Relaxed structures from a DFT study of an N vacancy near the interface of Si3N4 on the polar faces of GaN

They can include metastable forms and reference structures, such as a clean host or a free molecule. Learned potentials proposed many of the starting structures, and made any amorphous part.

A periodic cell (Ga75H21N145Si50, charge -3), relaxed in r2SCAN:
291
Lattice="11.4786 0 0 -0.4415 11.4701 0 -0.2932 -0.2245 23.9293" pbc="T T T"
H 7.217 10.32 0.016
N 10.145 1.22 0.399
N 0.043 6.611 0.524
N 1.713 0.446 0.744
N 0.746 3.495 0.693
N 9.174 4.423 0.68
N 7.009 1.969 0.788
N 3.89 2.713 0.817
N 6.142 5.003 0.752
N 3.061 5.777 0.824
N 2.177 8.854 0.806
N 10.55 9.634 0.751
N 4.32 11.076 0.798
N 8.31 7.368 0.911
N 5.265 8.074 0.89
N 7.416 10.405 1.002
Ga 8.751 2.499 1.232
Ga 0.399 1.66 1.299
Ga 2.571 4.057 1.343
Ga 1.79 7.024 1.34
Ga 10.148 7.834 1.327
Ga 0.857 10.197 1.335
Ga 9.235 10.972 1.291
Ga 3.393 0.921 1.415
Ga 5.709 3.179 1.388
Ga 10.978 4.837 1.364
Ga 4.749 6.256 1.406
Ga 6.538 0.287 1.453
Ga 7.851 5.577 1.462
Ga 3.92 9.331 1.494
Ga 6.998 8.618 1.551
N 0.362 1.73 3.288
N 8.804 2.507 3.252
N 2.566 3.998 3.33
N 10.982 4.819 3.292
N 1.698 7.09 3.323
N 10.115 7.846 3.288
N 0.824 10.131 3.315
N 9.224 10.936 3.272
N 6.538 0.203 3.4
N 3.476 0.948 3.373
N 5.667 3.268 3.356
N 7.881 5.557 3.376
N 4.815 6.315 3.372
N 3.913 9.363 3.408
N 7.003 8.614 3.453
Ga 3.02 5.791 3.949
Ga 10.54 9.649 3.95
Ga 1.688 0.453 3.965
Ga 10.099 1.237 3.965
Ga 7.023 2.005 3.953
Ga 3.9 2.743 3.986
Ga 0.814 3.499 3.959
Ga 9.224 4.268 3.962
Ga 6.108 5.032 4.015
Ga -0.046 6.59 3.984
Ga 8.36 7.342 4.009
Ga 2.121 8.862 4.001
Ga 7.463 10.43 3.999
Ga 4.344 11.163 4.042
Ga 5.23 8.08 4.052
N 1.693 0.459 5.939
N 10.098 1.224 5.934
N 7.012 1.992 5.925
N 3.905 2.747 5.95
N 0.816 3.508 5.924
N 9.222 4.277 5.919
N 3.025 5.801 5.923
N -0.06 6.578 5.936
N 8.347 7.347 5.949
N 10.537 9.648 5.915
N 6.12 5.037 5.957
N 5.23 8.097 5.986
N 2.133 8.875 5.952
N 7.458 10.415 5.952
N 4.346 11.163 5.988
Ga 6.565 0.213 6.592
Ga 3.448 0.972 6.607
Ga 0.382 1.733 6.607
Ga 8.77 2.494 6.576
Ga 5.674 3.246 6.582
Ga 2.579 4.022 6.585
Ga 10.987 4.786 6.575
Ga 7.893 5.554 6.557
Ga 4.783 6.3 6.591
Ga 1.715 7.083 6.576
Ga 10.112 7.877 6.584
Ga 7.008 8.626 6.573
Ga 3.895 9.374 6.603
Ga 0.814 10.154 6.609
Ga 9.223 10.914 6.597
N 8.76 2.501 8.536
N 5.667 3.243 8.541
N 10.996 4.795 8.536
N 7.882 5.569 8.499
N 4.787 6.295 8.543
N 1.72 7.092 8.526
N 10.112 7.906 8.539
N 6.998 8.63 8.52
N 3.893 9.363 8.548
N 6.55 0.2 8.558
N 3.448 0.974 8.572
N 0.389 1.733 8.588
N 2.58 4.022 8.553
N 0.823 10.156 8.586
N 9.218 10.913 8.563
Ga 9.209 4.303 9.124
Ga -0.052 6.606 9.131
Ga 8.339 7.359 9.117
Ga 5.235 8.089 9.14
Ga 10.089 1.231 9.193
Ga 6.994 1.983 9.19
Ga 3.9 2.756 9.216
Ga 0.834 3.516 9.237
Ga 6.13 5.024 9.153
Ga 3.014 5.803 9.195
Ga 2.134 8.864 9.22
Ga 7.448 10.402 9.184
Ga 4.322 11.148 9.171
Ga 1.706 0.451 9.282
Ga 10.552 9.681 9.278
N 8.347 7.38 11.038
N 10.064 1.246 11.14
N 9.2 4.344 11.056
N 6.145 4.996 11.108
N 3.006 5.803 11.148
N -0.056 6.638 11.058
N 5.248 8.053 11.083
N 4.28 11.101 11.118
N 6.995 1.963 11.167
N 3.905 2.764 11.185
N 0.83 3.531 11.243
N 2.149 8.837 11.185
N 7.435 10.396 11.157
N 1.727 0.44 11.293
N 10.563 9.745 11.32
Ga 10.963 4.872 11.649
Ga 6.485 0.152 11.724
Ga 8.775 2.567 11.704
Ga 7.874 5.628 11.715
Ga 4.798 6.257 11.706
Ga 10.095 7.907 11.728
Ga 7.002 8.593 11.706
Ga 5.68 3.234 11.791
Ga 1.677 7.056 11.816
Ga 3.933 9.289 11.757
Ga 3.505 0.974 11.853
Ga 0.347 1.718 11.858
Ga 2.601 4.054 11.928
Ga 9.136 10.997 11.873
Ga 0.929 10.11 12.021
H 0.182 1.558 13.4
N 6.084 -0.069 13.549
H 3.986 1.212 13.533
N 8.937 2.955 13.562
N 10.792 5.202 13.59
N 8.081 5.777 13.64
N 4.997 6.11 13.609
N 9.995 7.817 13.633
N 6.98 8.275 13.6
N 1.402 7.128 13.745
N 2.948 4.26 13.81
N 4.054 8.678 13.76
N 5.579 3.176 13.854
N 8.994 0.007 13.971
H -0.017 4.535 14.006
N 1.574 9.811 13.99
H 6.547 3.394 14.11
Si 9.149 4.574 14.087
H 4.262 9.619 14.13
Si 8.399 7.42 14.154
Si 5.489 7.612 14.202
Si -0.218 6.837 14.265
H 0.432 2.655 14.446
Si 4.557 4.646 14.354
Si 5.461 1.283 14.512
Si 2.382 8.333 14.5
H 9.295 10.975 14.502
Si 6.925 11.19 14.642
Si 8.785 1.717 14.724
N 0.542 3.389 15.153
N 7.186 1.384 15.251
Si 2.17 3.884 15.273
Si 0.89 10.589 15.276
N 1.5 0.798 15.528
N 10.663 10.628 15.697
N 9.208 4.335 15.757
N 4.607 0.408 15.932
N 10.072 1.831 15.911
N 3.346 2.707 15.866
N 5.688 7.642 15.915
N 8.467 7.861 15.865
N 6.573 10.176 15.949
N -0.382 6.79 16.017
N 4.693 4.813 16.092
Si 10.607 3.447 16.178
N 2.791 8.031 16.187
Si -0.133 0.794 16.286
Si 2.994 1.149 16.324
H 9.061 5.128 16.367
N 1.953 5.242 16.396
Si 7.03 8.591 16.448
Si 9.813 7.591 16.9
Si 4.363 7.911 16.909
N 1.29 10.026 16.921
Si 5.247 10.854 16.947
Si 4.525 3.32 16.978
H 6.411 2.042 17.072
Si 3.439 5.365 17.217
Si 0.51 5.75 17.155
Si -0.361 10.2 17.321
N 11.091 4.194 17.614
Si 2.509 9.163 17.638
N 4.244 9.547 17.554
N 5.676 2.347 17.713
H 6.849 6.035 17.821
N 10.306 8.913 17.949
N -0.145 0.32 18.014
N 2.55 1.322 17.976
N 9.427 6.432 18.088
N 4.055 6.675 18.104
N 6.784 0.114 18.207
N 3.479 3.969 18.209
N 7.08 8.764 18.156
H 1.915 0.63 18.35
N 0.636 6.756 18.582
Si 7.955 5.994 18.791
Si 7.343 10.37 18.889
Si 2.713 2.682 19
H 8.651 2.173 19.084
N 9.665 2.208 19.104
Si 10.083 3.88 19.051
Si 5.798 1.291 19.187
Si 10.373 0.68 19.446
N 8.392 4.441 19.35
Si 10.603 6.503 19.374
N 2.107 8.87 19.378
N 8.963 10.668 19.486
Si 6.504 8.118 19.716
Si 10.105 9.297 19.653
Si 4.288 6.257 19.824
N 4.92 -0.146 19.989
N 4.012 2.195 20.013
Si 1.623 7.277 19.959
N 1.447 3.024 20.127
N 5.447 4.894 20.121
N 10.982 4.965 20.057
N 7.515 6.862 20.234
N 2.584 5.867 20.295
N 9.923 7.76 20.317
N 4.898 7.895 20.271
N 6.632 9.735 20.322
N 6.482 2.478 20.364
Si 7.138 4.063 20.435
Si 1.179 4.651 20.644
N -0.035 9.906 20.599
N 2.118 0.378 20.75
Si 1.707 10.104 20.659
Si 4.965 3.355 20.753
Si 4.756 9.691 20.825
Si 3.788 0.722 20.893
N 10.947 0.887 21.142
H -0.408 10.742 21.09
Si 1.106 1.713 21.378
Si 8.716 7.356 21.466
H 0.162 8.186 21.547
N 0.715 7.329 21.569
N 3.127 9.837 21.738
Si 7.248 10.052 21.921
N 8.302 0.248 22.133
N 7.329 4.401 22.157
N 0.755 4.745 22.326
N 9.556 6.014 22.35
N 8.226 8.727 22.311
N 9.888 3.029 22.447
N 4.607 3.645 22.387
N 5.535 10.037 22.429
H 7.494 0.789 22.462
N 4.288 0.932 22.511
Si 9.735 1.238 22.451
H 5.433 6.167 22.568
Si -0.151 6.18 22.651
Si 8.903 4.414 22.837
Si 0.179 3.213 22.874
Si 5.782 4.776 22.933
Si 3.47 2.41 22.978
Si 4.099 10.796 22.986
H 1.968 8.631 23.715
H 10.175 9.393 23.659
H 7.956 7.3 23.83
H 5.008 7.915 23.8

A periodic cell (Ga75H21N145Si50, charge -3), relaxed in r2SCAN:
291
Lattice="11.4786 0 0 -0.4415 11.4701 0 -0.2932 -0.2245 23.9293" pbc="T T T"
H 7.369 10.366 0.017
N 10.193 1.237 0.372
N 0.108 6.567 0.496
N 9.254 4.397 0.641
N 0.967 3.465 0.714
N 10.614 9.633 0.745
N 1.79 0.451 0.765
N 7.061 1.976 0.793
N 6.214 5.038 0.792
N 2.234 8.842 0.807
N 4.345 11.104 0.81
N 3.144 5.756 0.864
N 8.38 7.373 0.915
N 5.326 8.096 0.908
N 4.024 2.732 0.98
N 7.481 10.42 1.015
Ga 8.822 2.494 1.183
Ga 0.448 1.658 1.265
Ga 11.078 4.768 1.272
Ga 1.849 7.005 1.33
Ga 10.222 7.818 1.311
Ga 0.92 10.198 1.34
Ga 9.304 10.993 1.291
Ga 6.589 0.293 1.448
Ga 4.824 6.282 1.45
Ga 3.45 0.929 1.485
Ga 5.839 3.213 1.466
Ga 2.699 4.072 1.528
Ga 7.957 5.573 1.454
Ga 7.07 8.627 1.548
Ga 3.974 9.345 1.499
N 8.861 2.503 3.24
N 11.054 4.798 3.238
N 0.419 1.732 3.279
N 1.758 7.087 3.321
N 10.18 7.842 3.277
N 0.881 10.134 3.318
N 9.286 10.936 3.276
N 6.589 0.204 3.401
N 3.529 0.955 3.426
N 5.746 3.279 3.414
N 2.642 4.008 3.449
N 7.952 5.558 3.374
N 4.877 6.325 3.408
N 3.966 9.369 3.414
N 7.064 8.619 3.454
Ga 9.296 4.26 3.94
Ga 10.596 9.645 3.947
Ga 1.73 0.457 3.979
Ga 10.156 1.241 3.96
Ga 7.098 1.999 3.97
Ga 3.982 2.74 4.044
Ga 0.858 3.494 3.974
Ga 6.184 5.048 4.039
Ga 3.082 5.819 4.001
Ga 0.009 6.569 3.961
Ga 8.424 7.343 4.003
Ga 2.171 8.861 4.003
Ga 7.521 10.435 3.998
Ga 5.292 8.096 4.063
Ga 4.402 11.161 4.061
N 10.143 1.224 5.935
N 7.06 1.989 5.941
N 0.857 3.507 5.939
N 9.27 4.276 5.909
N -0.017 6.572 5.924
N 8.392 7.349 5.947
N 10.58 9.646 5.914
N 1.733 0.461 5.952
N 3.957 2.747 5.992
N 6.168 5.044 5.978
N 3.071 5.812 5.96
N 5.275 8.104 5.996
N 2.174 8.876 5.955
N 7.502 10.417 5.953
N 4.391 11.163 6.005
Ga 6.61 0.213 6.603
Ga 3.489 0.969 6.624
Ga 0.421 1.733 6.617
Ga 8.819 2.496 6.579
Ga 5.728 3.249 6.601
Ga 2.619 4.025 6.598
Ga 11.027 4.787 6.579
Ga 7.945 5.556 6.559
Ga 4.832 6.309 6.608
Ga 1.748 7.088 6.586
Ga 10.156 7.873 6.579
Ga 7.055 8.63 6.575
Ga 3.934 9.375 6.611
Ga 0.853 10.155 6.612
Ga 9.266 10.914 6.596
N 8.79 2.502 8.541
N 11.023 4.797 8.54
N 7.914 5.571 8.503
N 1.743 7.095 8.535
N 10.139 7.906 8.536
N 7.026 8.632 8.523
N 6.579 0.201 8.567
N 3.475 0.975 8.586
N 0.417 1.735 8.596
N 5.699 3.245 8.556
N 2.606 4.024 8.565
N 4.816 6.298 8.557
N 3.919 9.363 8.556
N 0.85 10.158 8.589
N 9.246 10.914 8.565
Ga 9.237 4.304 9.128
Ga -0.029 6.607 9.137
Ga 8.367 7.362 9.117
Ga 5.262 8.092 9.146
Ga 10.116 1.231 9.197
Ga 7.024 1.984 9.197
Ga 3.928 2.759 9.223
Ga 0.858 3.518 9.243
Ga 6.16 5.027 9.159
Ga 3.038 5.806 9.201
Ga 2.157 8.866 9.225
Ga 7.476 10.403 9.189
Ga 4.349 11.149 9.177
Ga 1.731 0.452 9.287
Ga 10.577 9.681 9.277
N 8.356 7.385 11.039
N 10.077 1.246 11.145
N 9.211 4.345 11.059
N 6.158 4.999 11.114
N -0.049 6.639 11.063
N 5.256 8.054 11.087
N 4.292 11.102 11.123
N 7.006 1.964 11.174
N 3.918 2.769 11.194
N 0.84 3.533 11.249
N 3.015 5.806 11.154
N 2.158 8.838 11.189
N 7.446 10.399 11.162
N 1.739 0.443 11.296
N 10.576 9.745 11.319
Ga 6.496 0.153 11.731
Ga 8.786 2.567 11.704
Ga 10.972 4.873 11.654
Ga 7.885 5.632 11.712
Ga 4.808 6.257 11.708
Ga 10.101 7.91 11.73
Ga 7.008 8.596 11.707
Ga 5.693 3.238 11.797
Ga 1.683 7.058 11.82
Ga 3.94 9.29 11.757
Ga 3.516 0.977 11.851
Ga 0.359 1.72 11.862
Ga 2.609 4.057 11.932
Ga 9.147 10.996 11.876
Ga 0.937 10.113 12.02
H 0.192 1.565 13.404
H 3.983 1.224 13.542
N 6.075 -0.059 13.554
N 8.924 2.957 13.561
N 10.78 5.204 13.593
N 8.07 5.782 13.638
N 4.987 6.108 13.613
N 9.979 7.823 13.634
N 6.962 8.278 13.599
N 1.385 7.135 13.748
N 2.933 4.266 13.817
N 4.04 8.68 13.758
N 5.569 3.182 13.862
N 8.971 0.015 13.982
H -0.03 4.54 14.015
N 1.568 9.821 13.985
H 6.534 3.403 14.128
Si 9.134 4.576 14.084
H 4.25 9.621 14.128
Si 8.38 7.425 14.151
Si 5.471 7.614 14.199
Si -0.236 6.841 14.266
Si 4.543 4.649 14.362
Si 5.443 1.291 14.509
H 0.411 2.657 14.454
Si 2.367 8.34 14.496
H 9.277 10.985 14.509
Si 8.764 1.722 14.724
Si 6.907 11.198 14.655
N 0.522 3.39 15.163
N 7.167 1.393 15.268
Si 2.148 3.891 15.277
Si 0.872 10.591 15.268
N 1.481 0.799 15.536
N 10.642 10.625 15.671
N 9.177 4.328 15.753
N 4.587 0.414 15.932
N 10.051 1.832 15.91
N 3.325 2.71 15.869
N 5.654 7.65 15.912
N 8.432 7.869 15.859
N -0.419 6.788 16.014
N 6.544 10.182 15.96
N 4.67 4.814 16.102
Si 10.582 3.45 16.182
N 2.768 8.043 16.185
Si -0.157 0.789 16.275
Si 2.977 1.153 16.326
H 9.029 5.12 16.365
N 1.918 5.249 16.399
Si 6.995 8.589 16.45
Si 9.77 7.581 16.893
Si 4.335 7.921 16.912
N 1.254 10.022 16.913
Si 5.209 10.857 16.945
Si 4.49 3.324 16.996
H 6.335 2.012 17.078
Si 3.408 5.377 17.216
Si 0.463 5.746 17.154
Si -0.402 10.185 17.298
N 11.036 4.209 17.619
Si 2.469 9.163 17.636
N 4.205 9.559 17.571
N 5.632 2.34 17.747
H 6.777 6.037 17.799
N 10.266 8.903 17.936
N -0.199 0.298 17.991
N 2.56 1.323 17.986
N 9.357 6.43 18.076
N 4.025 6.689 18.099
N 6.764 0.109 18.214
N 3.436 3.977 18.203
N 7.01 8.748 18.16
H 1.948 0.616 18.368
H 8.687 2.154 18.475
N 0.566 6.751 18.581
Si 7.878 5.992 18.773
Si 7.284 10.337 18.892
N 9.563 2.192 18.988
Si 2.629 2.713 18.986
Si 9.991 3.872 19.055
Si 5.849 1.282 19.201
N 8.302 4.433 19.326
Si 10.248 0.673 19.361
Si 10.525 6.506 19.363
N 2.04 8.875 19.37
N 8.894 10.64 19.45
Si 10.045 9.285 19.637
Si 6.422 8.107 19.731
Si 4.222 6.265 19.825
Si 1.561 7.27 19.947
N 4.867 -0.014 20.016
N 1.234 3.013 19.979
N 5.365 4.92 20.145
N 10.88 4.971 20.06
N 3.743 2.358 20.215
N 2.518 5.851 20.234
N 7.454 6.86 20.218
N 9.856 7.758 20.313
N 4.814 7.912 20.29
N 6.541 9.736 20.322
N 6.364 2.501 20.395
Si 7.089 4.07 20.468
Si 1.069 4.64 20.564
N -0.112 9.895 20.604
Si 1.621 10.121 20.632
N 2.007 0.396 20.669
Si 4.879 3.403 20.796
Si 4.684 9.748 20.823
Si 3.661 0.801 20.897
N 10.797 0.897 21.038
Si 0.86 1.662 21.144
H -0.5 10.728 21.078
N 0.673 7.288 21.548
Si 8.662 7.317 21.47
H 0.084 8.12 21.545
N 3.05 9.926 21.706
Si 7.163 10.023 21.931
N 8.245 0.172 22.156
N 9.463 2.926 22.19
N 7.261 4.54 22.151
N 0.824 4.683 22.269
N 9.553 5.984 22.34
N 8.114 8.674 22.31
H 7.433 0.747 22.404
Si 9.603 1.297 22.383
N 5.438 10.109 22.418
N 4.636 3.694 22.465
N 4.021 1.003 22.561
Si -0.148 6.091 22.629
H 5.318 6.234 22.653
Si 8.869 4.351 22.772
Si 1.252 3.145 22.967
Si 5.779 4.866 22.977
Si 4.008 10.864 22.996
Si 3.574 2.561 23.191
H 2.013 8.625 23.714
H 10.262 9.408 23.652
H 8.015 7.304 23.834
H 5.059 7.917 23.817

A periodic cell (Ga75H21N145Si50, charge -1), relaxed in r2SCAN:
291
Lattice="11.4786 0 0 -0.4415 11.4701 0 -0.2932 -0.2245 23.9293" pbc="T T T"
H 7.225 10.321 0.027
N 10.143 1.223 0.422
N 0.041 6.609 0.54
N 0.749 3.495 0.705
N 9.178 4.422 0.695
N 1.713 0.447 0.769
N 7.012 1.971 0.813
N 3.896 2.714 0.834
N 6.144 5.006 0.763
N 3.06 5.777 0.849
N 2.176 8.855 0.819
N 10.549 9.635 0.768
N 4.322 11.079 0.807
N 8.312 7.368 0.924
N 5.266 8.076 0.903
N 7.418 10.406 1.015
Ga 8.755 2.502 1.232
Ga 0.4 1.663 1.304
Ga 2.573 4.053 1.345
Ga 1.788 7.025 1.345
Ga 10.148 7.833 1.331
Ga 0.858 10.197 1.342
Ga 9.233 10.972 1.297
Ga 3.398 0.923 1.418
Ga 5.71 3.184 1.391
Ga 10.981 4.836 1.366
Ga 4.752 6.257 1.408
Ga 6.537 0.285 1.454
Ga 7.852 5.576 1.466
Ga 3.921 9.334 1.498
Ga 7 8.618 1.555
N 0.362 1.729 3.301
N 8.807 2.505 3.266
N 2.566 3.995 3.341
N 10.983 4.818 3.301
N 1.697 7.091 3.336
N 10.114 7.844 3.299
N 0.823 10.129 3.328
N 9.224 10.934 3.286
N 6.539 0.2 3.408
N 3.476 0.946 3.384
N 5.668 3.268 3.367
N 7.883 5.555 3.386
N 4.817 6.315 3.381
N 3.913 9.362 3.417
N 7.005 8.613 3.463
Ga 7.021 2.003 3.948
Ga 3.021 5.79 3.944
Ga 1.689 0.452 3.964
Ga 10.1 1.235 3.971
Ga 3.901 2.742 3.985
Ga 0.816 3.498 3.96
Ga 9.225 4.266 3.961
Ga 6.108 5.032 4.015
Ga -0.046 6.589 3.987
Ga 8.36 7.34 4.009
Ga 2.122 8.862 4.003
Ga 10.541 9.647 3.951
Ga 7.461 10.428 3.999
Ga 4.345 11.162 4.042
Ga 5.231 8.08 4.052
N 1.69 0.455 5.944
N 10.097 1.221 5.943
N 7.011 1.988 5.926
N 0.813 3.506 5.928
N 9.221 4.275 5.921
N 3.022 5.799 5.924
N -0.064 6.577 5.943
N 10.533 9.646 5.919
N 3.903 2.744 5.952
N 6.118 5.034 5.959
N 8.347 7.346 5.954
N 5.228 8.094 5.989
N 2.129 8.874 5.957
N 7.457 10.413 5.955
N 4.344 11.16 5.991
Ga 6.562 0.21 6.588
Ga 3.448 0.969 6.603
Ga 0.383 1.73 6.606
Ga 8.767 2.492 6.572
Ga 5.672 3.243 6.576
Ga 2.578 4.02 6.579
Ga 10.986 4.784 6.573
Ga 7.889 5.552 6.553
Ga 4.781 6.296 6.587
Ga 1.715 7.08 6.573
Ga 10.109 7.876 6.586
Ga 7.006 8.624 6.57
Ga 3.894 9.372 6.6
Ga 0.811 10.15 6.605
Ga 9.22 10.909 6.597
N 8.759 2.496 8.53
N 5.665 3.236 8.534
N 2.577 4.017 8.544
N 10.994 4.788 8.53
N 7.881 5.564 8.494
N 4.786 6.287 8.538
N 1.718 7.086 8.521
N 10.111 7.903 8.54
N 6.996 8.627 8.517
N 3.891 9.357 8.543
N 6.547 0.194 8.554
N 3.445 0.967 8.564
N 0.388 1.727 8.584
N 0.816 10.147 8.58
N 9.214 10.908 8.563
Ga 9.207 4.3 9.12
Ga 6.127 5.016 9.149
Ga -0.053 6.599 9.128
Ga 8.335 7.353 9.113
Ga 5.232 8.081 9.133
Ga 10.086 1.227 9.187
Ga 6.992 1.979 9.181
Ga 3.897 2.75 9.208
Ga 0.834 3.513 9.231
Ga 3.012 5.798 9.191
Ga 2.133 8.858 9.212
Ga 7.442 10.398 9.184
Ga 4.317 11.142 9.169
Ga 1.706 0.441 9.27
Ga 10.546 9.678 9.276
N 9.198 4.34 11.045
N -0.061 6.634 11.049
N 8.342 7.376 11.03
N 10.06 1.242 11.13
N 6.14 4.983 11.104
N 3.002 5.799 11.139
N 5.242 8.045 11.071
N 4.275 11.094 11.107
N 1.711 0.424 11.248
N 6.99 1.961 11.153
N 3.893 2.755 11.164
N 0.827 3.525 11.231
N 2.142 8.833 11.172
N 7.423 10.396 11.156
N 10.55 9.741 11.312
Ga 10.96 4.867 11.649
Ga 6.469 0.158 11.722
Ga 8.772 2.565 11.696
Ga 7.87 5.622 11.714
Ga 4.795 6.25 11.704
Ga 10.089 7.896 11.729
Ga 6.995 8.585 11.7
Ga 3.929 9.282 11.748
Ga 0.35 1.708 11.845
Ga 5.663 3.215 11.777
Ga 1.673 7.051 11.812
Ga 3.48 0.961 11.861
Ga 2.603 4.049 11.925
Ga 9.122 11 11.868
Ga 0.926 10.104 12.009
H 3.704 1.103 13.435
H 0.217 1.51 13.382
N 8.943 2.951 13.548
N 6.092 0.003 13.556
N 10.793 5.2 13.58
N 8.08 5.774 13.631
N 5.008 6.099 13.601
N 9.992 7.818 13.626
N 6.979 8.278 13.589
N 1.399 7.128 13.732
N 4.053 8.681 13.739
N 2.948 4.266 13.8
N 9.02 -0.011 13.931
N 5.571 3.13 13.871
H -0.016 4.534 14.004
N 1.557 9.816 13.96
H 6.543 3.379 14.09
Si 9.151 4.572 14.082
H 4.258 9.617 14.124
Si 8.396 7.419 14.153
Si 5.489 7.609 14.197
Si -0.219 6.837 14.264
Si 4.549 4.647 14.363
H 0.446 2.652 14.451
Si 2.377 8.337 14.486
H 9.318 10.962 14.483
Si 5.6 1.329 14.605
Si 6.953 11.172 14.626
Si 8.835 1.712 14.712
N 0.546 3.4 15.142
N 7.259 1.372 15.282
Si 2.17 3.897 15.271
Si 0.89 10.594 15.262
N 1.514 0.801 15.524
N 9.211 4.329 15.748
N 10.664 10.639 15.683
N 4.646 0.456 15.918
N 10.101 1.833 15.897
N 3.352 2.727 15.862
N 5.685 7.649 15.905
N 8.464 7.856 15.859
N 6.585 10.177 15.937
N -0.384 6.79 16.01
N 4.695 4.825 16.093
Si 10.616 3.453 16.177
N 2.792 8.04 16.168
Si -0.112 0.797 16.291
Si 3.006 1.168 16.314
H 9.048 5.115 16.364
N 1.953 5.253 16.388
Si 7.031 8.588 16.449
Si 9.81 7.588 16.899
Si 4.359 7.921 16.899
N 1.285 10.018 16.9
Si 5.263 10.865 16.946
Si 4.527 3.336 16.988
H 6.45 2.091 17.119
Si 3.434 5.378 17.218
Si 0.51 5.756 17.155
Si -0.365 10.197 17.309
N 4.238 9.566 17.529
N -0.383 4.198 17.613
Si 2.505 9.171 17.632
N 5.682 2.372 17.729
H 6.847 6.036 17.826
N 10.299 8.915 17.941
N -0.137 0.318 18.01
N 2.568 1.327 17.969
N 9.426 6.43 18.086
N 4.05 6.691 18.1
N 6.782 0.121 18.207
N 3.474 3.981 18.211
N 7.073 8.771 18.154
H 1.943 0.625 18.343
N 0.634 6.764 18.581
Si 7.954 5.995 18.795
Si 7.342 10.376 18.891
Si 2.717 2.687 19.002
H 8.655 2.178 19.129
N 9.669 2.21 19.097
Si 10.085 3.883 19.052
Si 5.794 1.299 19.198
Si 10.374 0.68 19.44
N 8.395 4.444 19.359
Si 10.601 6.506 19.374
N 2.108 8.88 19.373
N 8.964 10.671 19.482
Si 10.105 9.298 19.649
Si 6.503 8.122 19.718
Si 4.287 6.265 19.826
N 4.922 -0.141 19.997
N 4.016 2.2 20.017
Si 1.621 7.285 19.958
N 1.449 3.026 20.13
N 5.446 4.901 20.13
N 10.985 4.968 20.06
N 7.515 6.868 20.237
N 2.583 5.875 20.295
N 9.922 7.763 20.317
N 4.896 7.903 20.271
N 6.634 9.739 20.326
N 6.484 2.482 20.377
Si 7.139 4.069 20.442
Si 1.182 4.657 20.646
N -0.035 9.909 20.595
Si 1.706 10.11 20.659
N 2.117 0.386 20.754
Si 4.966 3.361 20.763
Si 4.756 9.693 20.83
Si 3.787 0.727 20.9
N 10.941 0.891 21.145
H -0.411 10.739 21.092
Si 1.095 1.714 21.369
Si 8.716 7.361 21.468
N 0.713 7.335 21.577
H 0.156 8.19 21.551
N 3.126 9.842 21.743
Si 7.249 10.052 21.926
N 8.304 0.249 22.145
N 7.332 4.406 22.168
N 0.757 4.748 22.333
N 8.228 8.728 22.325
H 7.489 0.796 22.445
N 4.612 3.649 22.4
N 9.558 6.018 22.361
N 5.536 10.038 22.438
N 4.282 0.937 22.522
Si 9.732 1.243 22.45
N 9.892 3.029 22.463
H 5.436 6.178 22.586
Si -0.15 6.182 22.651
Si 8.906 4.418 22.843
Si 0.188 3.214 22.878
Si 5.786 4.784 22.938
Si 3.47 2.42 22.987
Si 4.098 10.799 22.988
H 1.966 8.632 23.727
H 10.17 9.392 23.676
H 7.96 7.301 23.842
H 5.01 7.919 23.813
